Relaxed structures from a DFT study of AlCl3 adsorbed on hydroxylated monoclinic HfO2(-111), with 2.3 terminal OH, 2.3 bridging OH and 2.3 H2O per nm²

They can include metastable forms and reference structures, such as a clean host or a free molecule. Learned potentials proposed many of the starting structures, and made any amorphous part.

A slab (AlCl3H24Hf36O84), relaxed in r2SCAN+rVV10 with the first 54 atoms held:
148
Lattice="11.8704 0 0 -4.9449 11.0328 0 0 0 32" pbc="T T F"
H 5.781 0.335 5.001
H 0.175 4.016 5.002
H 6.436 7.677 5
H 2.74 1.61 5.149
H 3.403 8.965 5.148
O 3.085 2.509 5.249
H 2.27 3.106 5.204
H 9.008 5.277 5.155
O -2.521 6.178 5.25
H 8.532 6.772 5.204
O 3.746 9.864 5.249
H 2.93 10.46 5.204
O 6.57 0.337 5.549
O 7.226 7.679 5.548
O 0.965 4.016 5.55
H 7.351 2.435 5.778
H 1.745 6.111 5.779
H -3.86 9.795 5.774
O 7.866 3.129 6.224
O 2.26 6.805 6.224
O -3.345 10.486 6.223
O 10.631 0.476 6.784
O 5.026 4.154 6.785
O -0.58 7.831 6.784
O 4.208 0.469 6.934
O -1.397 4.146 6.936
O 4.867 7.824 6.936
Hf 9.511 2.274 7.338
Hf 3.906 5.952 7.338
Hf -1.699 9.63 7.337
Hf 3.778 2.548 7.42
Hf -1.828 6.225 7.42
Hf 4.438 9.903 7.42
O 8.237 0.675 7.487
O 2.632 4.353 7.487
O -2.974 8.031 7.483
Hf 6.253 0.118 7.598
O 1.75 1.951 7.561
Hf 0.649 3.796 7.598
O 8.016 5.628 7.565
Hf 6.913 7.473 7.598
O 2.41 9.307 7.561
Hf 0.501 0.396 7.899
Hf 6.766 4.074 7.9
Hf 1.161 7.751 7.899
O 5.815 2.093 8.199
O 0.21 5.771 8.199
O 6.476 9.449 8.198
O -0.583 2.231 8.48
O 5.682 5.909 8.48
O 0.077 9.586 8.479
O 8.479 3.11 8.806
O 2.873 6.789 8.806
O -2.731 10.466 8.805
O 3.743 2.854 9.452
O -1.859 6.536 9.452
O 4.395 10.203 9.462
O 6.621 0.152 9.839
O 1.019 3.847 9.843
O 7.278 7.539 9.84
O 0.201 0.283 10.023
O 6.462 3.969 10.026
O 0.866 7.653 10.019
Hf 5.468 1.99 10.353
Hf -0.139 5.675 10.356
Hf 6.115 9.352 10.354
O 4.204 0.405 10.584
Hf -0.266 2.294 10.616
O -1.4 4.093 10.579
Hf 6 5.979 10.644
O 4.863 7.766 10.582
Hf 0.392 9.647 10.623
O 9.651 1.675 10.822
Hf 8.509 3.489 10.801
Hf 2.915 7.178 10.816
O -1.572 9.044 10.829
Hf -2.697 10.85 10.808
O 4.053 5.364 10.863
Hf 8.392 0.094 11.049
Hf 2.791 3.77 11.034
Hf -2.819 7.454 11.026
O 1.769 1.798 11.38
O 8.036 5.498 11.355
O 2.416 9.164 11.407
O 7.242 1.925 11.559
O 1.65 5.641 11.568
O -3.997 9.302 11.616
O 4.481 2.851 11.927
O -1.103 6.601 11.92
O 5.165 10.238 11.953
O -0.231 2.662 12.612
O 0.416 10.025 12.65
O 6.054 6.398 12.662
O 8.854 3.591 12.907
O -2.39 10.906 12.941
O 3.284 7.325 13.009
O 2.404 3.658 13.16
O -3.176 7.362 13.171
O 3.089 11.021 13.215
Hf 1.484 1.724 13.525
Hf 7.765 5.371 13.491
Hf 2.128 9.082 13.55
O 6.47 3.81 13.635
Hf 7.61 2.018 13.781
O 0.01 5.109 13.846
Hf 1.997 5.649 13.764
O 0.896 7.496 13.778
Hf -3.64 9.325 13.753
O 0.234 0.144 13.917
O 5.657 1.398 14.023
Hf 4.483 3.22 13.95
Hf -1.132 6.913 13.951
Hf 5.151 10.679 13.976
Hf -1.26 3.536 14.084
O 6.262 8.784 14.127
Hf -0.617 10.873 14.122
Hf 5.002 7.127 14.208
O 9.677 1.651 14.301
O 4.033 5.238 14.311
O -1.637 8.987 14.474
O 3.223 1.621 14.623
O -2.361 5.328 14.618
O 3.831 9.052 14.882
O 6.702 6.162 15.146
O 0.395 2.699 15.171
O 0.953 9.892 15.19
H 0.91 3.399 15.614
O 7.548 2.485 15.782
O 1.637 5.356 15.789
H 7.081 6.433 15.986
O -3.683 9.214 15.994
H 1.415 10.141 16.011
H 6.12 2.995 16.132
O 5.175 3.378 16.085
H 0.373 6.304 16.14
O -0.407 6.954 16.104
O 5.124 10.752 16.113
H 0.002 7.827 16.204
H 5.27 4.32 16.281
H 8.113 2.032 16.414
H 2.388 5.48 16.381
H -2.836 9.019 16.409
H 10.663 0.242 16.655
H 7.464 9.191 16.673
Al 4.337 9.251 16.703
Cl 4.231 6.946 16.764
Cl 2.59 9.879 17.81
Cl 6.078 9.048 18.174

A slab (AlCl3H24Hf36O84), relaxed in r2SCAN+rVV10 with the first 54 atoms held:
148
Lattice="11.8704 0 0 -4.9449 11.0328 0 0 0 32" pbc="T T F"
H 5.781 0.335 5.001
H 0.175 4.016 5.002
H 6.436 7.677 5
H 2.74 1.61 5.149
H 3.403 8.965 5.148
O 3.085 2.509 5.249
H 2.27 3.106 5.204
H 9.008 5.277 5.155
O -2.521 6.178 5.25
H 8.532 6.772 5.204
O 3.746 9.864 5.249
H 2.93 10.46 5.204
O 6.57 0.337 5.549
O 7.226 7.679 5.548
O 0.965 4.016 5.55
H 7.351 2.435 5.778
H 1.745 6.111 5.779
H -3.86 9.795 5.774
O 7.866 3.129 6.224
O 2.26 6.805 6.224
O -3.345 10.486 6.223
O 10.631 0.476 6.784
O 5.026 4.154 6.785
O -0.58 7.831 6.784
O 4.208 0.469 6.934
O -1.397 4.146 6.936
O 4.867 7.824 6.936
Hf 9.511 2.274 7.338
Hf 3.906 5.952 7.338
Hf -1.699 9.63 7.337
Hf 3.778 2.548 7.42
Hf -1.828 6.225 7.42
Hf 4.438 9.903 7.42
O 8.237 0.675 7.487
O 2.632 4.353 7.487
O -2.974 8.031 7.483
Hf 6.253 0.118 7.598
O 1.75 1.951 7.561
Hf 0.649 3.796 7.598
O 8.016 5.628 7.565
Hf 6.913 7.473 7.598
O 2.41 9.307 7.561
Hf 0.501 0.396 7.899
Hf 6.766 4.074 7.9
Hf 1.161 7.751 7.899
O 5.815 2.093 8.199
O 0.21 5.771 8.199
O 6.476 9.449 8.198
O -0.583 2.231 8.48
O 5.682 5.909 8.48
O 0.077 9.586 8.479
O 8.479 3.11 8.806
O 2.873 6.789 8.806
O -2.731 10.466 8.805
O 3.748 2.852 9.456
O -1.87 6.519 9.461
O 4.401 10.216 9.452
O 6.622 0.172 9.848
O 1.014 3.854 9.843
O 7.278 7.508 9.834
O 0.197 0.292 10.024
O 6.47 3.971 10.019
O 0.865 7.644 10.023
Hf 5.468 1.997 10.365
Hf -0.149 5.673 10.353
Hf 6.123 9.35 10.355
O 4.206 0.414 10.595
Hf -0.264 2.298 10.642
O -1.399 4.09 10.593
Hf 5.994 5.971 10.609
O 4.86 7.765 10.573
Hf 0.393 9.652 10.62
Hf 8.522 3.495 10.821
O 4.033 5.367 10.82
Hf 2.908 7.178 10.803
O -1.56 9.028 10.804
Hf -2.701 10.832 10.801
O 9.658 1.688 10.857
Hf 8.398 0.098 11.039
Hf 2.794 3.773 11.027
Hf -2.823 7.456 11.042
O 1.778 1.808 11.358
O 8.014 5.484 11.397
O 2.426 9.164 11.39
O 7.253 1.966 11.583
O 1.618 5.623 11.6
O -3.973 9.279 11.55
O 4.511 2.929 11.933
O -1.09 6.584 11.946
O 5.135 10.214 11.929
O 6.004 6.355 12.63
O 0.407 9.99 12.63
O -0.231 2.688 12.663
O 3.219 7.225 12.933
O -2.347 10.882 12.919
O 8.886 3.639 13.016
O 8.034 0.003 13.177
O 2.433 3.676 13.172
O -3.171 7.353 13.187
Hf 1.508 1.662 13.475
Hf 7.699 5.406 13.519
Hf 2.144 9.081 13.528
O 0.195 0.127 13.61
Hf 1.982 5.644 13.732
Hf 7.599 1.979 13.799
O 6.489 3.816 13.842
Hf -3.61 9.354 13.797
O 5.61 1.411 13.855
O 0.903 7.495 13.896
Hf 4.466 3.22 13.977
O -0.012 5.091 14.005
Hf -1.097 6.969 13.962
O 6.298 8.773 13.991
Hf 5.141 10.589 13.967
Hf 4.981 7.203 14.116
Hf -0.602 10.86 14.117
Hf -1.228 3.451 14.216
O 9.628 1.613 14.445
O -1.536 8.938 14.429
O 3.946 5.316 14.512
O 3.239 1.617 14.596
O 3.879 8.978 14.627
O 9.37 5.408 14.836
O 0.471 2.454 15.116
O 6.605 6.341 15.136
O 1.076 10.044 15.176
H 1.591 10.755 15.606
O 7.227 1.577 15.806
O -3.671 9.94 15.76
H 0.893 2.825 15.894
O 1.654 5.578 15.948
H 6.707 5.877 15.989
H 5.9 2.423 16.139
O 5.099 3.05 16.134
H 6.82 10.38 16.091
O 5.841 10.727 16.078
H 0.764 5.955 16.206
O -0.759 6.669 16.169
H 10.845 0.635 16.288
H 7.939 1.741 16.434
H -3.24 9.386 16.424
H 5.474 3.862 16.504
Al -2.334 5.692 16.622
H 2.325 5.792 16.602
H -0.739 7.517 16.63
Cl -1.149 3.828 17.027
Cl 7.648 4.552 17.29
Cl -2.964 7.449 17.788

A slab (AlCl3H24Hf36O84), relaxed in r2SCAN+rVV10 with the first 54 atoms held:
148
Lattice="11.8704 0 0 -4.9449 11.0328 0 0 0 32" pbc="T T F"
H 5.781 0.335 5.001
H 0.175 4.016 5.002
H 6.436 7.677 5
H 2.74 1.61 5.149
H 3.403 8.965 5.148
O 3.085 2.509 5.249
H 2.27 3.106 5.204
H 9.008 5.277 5.155
O -2.521 6.178 5.25
H 8.532 6.772 5.204
O 3.746 9.864 5.249
H 2.93 10.46 5.204
O 6.57 0.337 5.549
O 7.226 7.679 5.548
O 0.965 4.016 5.55
H 7.351 2.435 5.778
H 1.745 6.111 5.779
H -3.86 9.795 5.774
O 7.866 3.129 6.224
O 2.26 6.805 6.224
O -3.345 10.486 6.223
O 10.631 0.476 6.784
O 5.026 4.154 6.785
O -0.58 7.831 6.784
O 4.208 0.469 6.934
O -1.397 4.146 6.936
O 4.867 7.824 6.936
Hf 9.511 2.274 7.338
Hf 3.906 5.952 7.338
Hf -1.699 9.63 7.337
Hf 3.778 2.548 7.42
Hf -1.828 6.225 7.42
Hf 4.438 9.903 7.42
O 8.237 0.675 7.487
O 2.632 4.353 7.487
O -2.974 8.031 7.483
Hf 6.253 0.118 7.598
O 1.75 1.951 7.561
Hf 0.649 3.796 7.598
O 8.016 5.628 7.565
Hf 6.913 7.473 7.598
O 2.41 9.307 7.561
Hf 0.501 0.396 7.899
Hf 6.766 4.074 7.9
Hf 1.161 7.751 7.899
O 5.815 2.093 8.199
O 0.21 5.771 8.199
O 6.476 9.449 8.198
O -0.583 2.231 8.48
O 5.682 5.909 8.48
O 0.077 9.586 8.479
O 8.479 3.11 8.806
O 2.873 6.789 8.806
O -2.731 10.466 8.805
O 3.743 2.866 9.457
O -1.86 6.535 9.453
O 4.404 10.21 9.461
O 6.622 0.163 9.837
O 1.018 3.839 9.839
O 7.282 7.535 9.844
O 0.207 0.292 10.023
O 6.464 3.974 10.025
O 0.863 7.649 10.023
Hf 6.117 9.351 10.349
Hf 5.465 2 10.357
Hf -0.134 5.668 10.356
O 4.2 0.411 10.549
Hf -0.268 2.299 10.623
O -1.4 4.09 10.583
Hf 5.998 5.982 10.646
O 4.86 7.77 10.577
Hf 0.393 9.652 10.613
O 9.65 1.682 10.824
Hf 8.506 3.491 10.806
Hf 2.909 7.164 10.817
O -1.564 9.044 10.84
Hf -2.691 10.862 10.799
O 4.054 5.356 10.857
Hf 8.386 0.111 11.041
Hf 2.789 3.772 11.044
Hf -2.809 7.447 11.027
O 1.761 1.813 11.393
O 8.036 5.492 11.374
O 2.427 9.166 11.383
O 7.235 1.942 11.56
O 1.636 5.616 11.566
O -3.979 9.309 11.598
O 4.473 2.841 11.949
O -1.105 6.569 11.93
O 5.18 10.259 11.946
O -0.239 2.669 12.64
O 0.428 10.087 12.62
O 6.043 6.416 12.654
O 8.868 3.557 12.931
O -2.358 10.932 12.921
O 3.26 7.251 12.961
O 8.032 0.031 13.178
O 2.429 3.686 13.199
O -3.161 7.363 13.175
Hf 1.493 1.722 13.528
Hf 7.755 5.378 13.502
Hf 2.142 9.073 13.497
O 6.463 3.825 13.622
O 0.877 7.507 13.721
Hf -3.597 9.343 13.715
Hf 7.619 2.016 13.799
Hf 2.005 5.669 13.794
O 0.26 0.144 13.902
Hf 4.488 3.251 13.981
O 0.022 5.1 13.953
Hf -1.129 6.909 13.962
Hf 5.146 10.607 13.956
O 5.67 1.423 14.086
Hf -1.266 3.515 14.122
O 6.326 8.78 14.057
Hf -0.598 10.885 14.111
Hf 5.001 7.201 14.189
O 9.675 1.59 14.437
O 4.042 5.3 14.43
O -1.629 9.014 14.47
O 3.228 1.628 14.637
O -2.37 5.323 14.62
O 3.875 9.05 14.597
O 0.392 2.648 15.211
O 6.677 6.179 15.157
O 0.974 9.869 15.179
H 0.911 3.311 15.691
O 7.569 2.601 15.779
O 1.724 5.636 15.847
H 7.143 6.608 15.881
H 1.502 10.259 15.894
O -3.826 9.273 15.974
H 6.161 3.059 16.121
O 5.206 3.438 16.094
O -0.405 7.071 16.096
H -0.069 7.981 16.133
H 5.322 4.391 16.216
H 0.426 6.489 16.163
O 5.618 10.539 16.207
H 7.221 9.728 16.261
H 10.807 0.415 16.428
H 8.094 2.131 16.432
H 2.495 5.72 16.414
H -3.111 9.449 16.593
Cl 4.665 7.513 17.008
Al 4.706 9.66 17.466
Cl 2.776 10.555 17.689
Cl 5.88 9.869 19.215

A slab (AlCl3H24Hf36O84), relaxed in r2SCAN+rVV10 with the first 54 atoms held:
148
Lattice="11.8704 0 0 -4.9449 11.0328 0 0 0 32" pbc="T T F"
H 5.781 0.335 5.001
H 0.175 4.016 5.002
H 6.436 7.677 5
H 2.74 1.61 5.149
H 3.403 8.965 5.148
O 3.085 2.509 5.249
H 2.27 3.106 5.204
H 9.008 5.277 5.155
O -2.521 6.178 5.25
H 8.532 6.772 5.204
O 3.746 9.864 5.249
H 2.93 10.46 5.204
O 6.57 0.337 5.549
O 7.226 7.679 5.548
O 0.965 4.016 5.55
H 7.351 2.435 5.778
H 1.745 6.111 5.779
H -3.86 9.795 5.774
O 7.866 3.129 6.224
O 2.26 6.805 6.224
O -3.345 10.486 6.223
O 10.631 0.476 6.784
O 5.026 4.154 6.785
O -0.58 7.831 6.784
O 4.208 0.469 6.934
O -1.397 4.146 6.936
O 4.867 7.824 6.936
Hf 9.511 2.274 7.338
Hf 3.906 5.952 7.338
Hf -1.699 9.63 7.337
Hf 3.778 2.548 7.42
Hf -1.828 6.225 7.42
Hf 4.438 9.903 7.42
O 8.237 0.675 7.487
O 2.632 4.353 7.487
O -2.974 8.031 7.483
Hf 6.253 0.118 7.598
O 1.75 1.951 7.561
Hf 0.649 3.796 7.598
O 8.016 5.628 7.565
Hf 6.913 7.473 7.598
O 2.41 9.307 7.561
Hf 0.501 0.396 7.899
Hf 6.766 4.074 7.9
Hf 1.161 7.751 7.899
O 5.815 2.093 8.199
O 0.21 5.771 8.199
O 6.476 9.449 8.198
O -0.583 2.231 8.48
O 5.682 5.909 8.48
O 0.077 9.586 8.479
O 8.479 3.11 8.806
O 2.873 6.789 8.806
O -2.731 10.466 8.805
O 3.736 2.848 9.46
O -1.866 6.531 9.45
O 4.395 10.189 9.454
O 6.625 0.152 9.846
O 1.018 3.836 9.841
O 7.267 7.519 9.84
O 0.207 0.3 10.02
O 6.468 3.972 10.025
O 0.869 7.644 10.022
Hf 5.459 1.99 10.347
Hf -0.14 5.676 10.358
Hf 6.123 9.345 10.357
O 4.209 0.408 10.59
Hf -0.268 2.296 10.614
O -1.403 4.095 10.582
O 4.864 7.762 10.637
Hf 0.396 9.638 10.618
Hf 5.995 5.981 10.662
O 9.638 1.686 10.814
Hf 8.509 3.506 10.791
O 4.046 5.343 10.815
Hf 2.912 7.131 10.83
O -1.561 9.047 10.809
Hf -2.702 10.847 10.805
Hf 8.402 0.093 11.026
Hf 2.786 3.776 11.048
Hf -2.82 7.469 11.026
O 1.778 1.817 11.407
O 8.023 5.501 11.381
O 2.446 9.118 11.419
O 7.228 1.951 11.579
O 1.632 5.609 11.579
O -3.979 9.303 11.555
O 4.516 2.885 11.936
O -1.102 6.607 11.914
O 5.166 10.272 11.923
O -0.246 2.671 12.618
O 0.427 10.009 12.627
O 5.973 6.293 12.701
O 8.83 3.554 12.903
O -2.367 10.892 12.929
O 3.274 7.125 13.063
O 8.028 0.021 13.156
O 2.493 3.713 13.223
O -3.173 7.376 13.162
Hf 1.47 1.703 13.518
Hf 7.734 5.39 13.506
Hf 2.144 9.031 13.518
O 0.205 0.177 13.712
Hf 7.602 1.982 13.719
O -0.003 5.091 13.831
O 0.887 7.479 13.818
Hf -3.605 9.355 13.799
O 6.511 3.783 13.912
Hf 1.953 5.634 13.876
Hf -1.156 6.908 13.949
O 5.652 1.364 13.968
Hf 4.501 3.148 13.969
O 6.281 8.821 13.967
Hf 5.123 10.636 13.951
Hf -1.283 3.527 14.078
Hf -0.622 10.813 14.1
Hf 5.035 7.278 14.269
O -1.557 8.945 14.429
O 9.566 1.668 14.485
O 3.222 1.581 14.614
O 9.496 5.291 14.603
O 3.88 9.079 14.565
O 4.143 5.148 14.824
O 6.826 6.407 15.08
O 0.356 2.648 15.179
O 1.024 9.919 15.202
H 0.854 3.307 15.693
O -3.73 9.79 15.802
H 1.564 10.498 15.754
O 1.508 5.443 15.852
O 7.277 1.89 15.963
H 7.027 6.199 16.009
O 4.92 3.069 16.142
O -0.542 6.933 16.114
H 6.726 10.313 16.145
O 5.809 10.759 16.091
H 10.937 0.664 16.24
H 6.42 2.359 16.186
H 0.266 6.309 16.164
H -0.184 7.818 16.266
H -3.167 9.348 16.441
H 7.95 2.223 16.568
H 4.282 2.521 16.612
Al 4.696 4.875 16.591
H 2.077 5.35 16.633
Cl 4.479 7.214 16.794
Cl 6.685 4.875 17.602
Cl 3.206 4.418 18.133
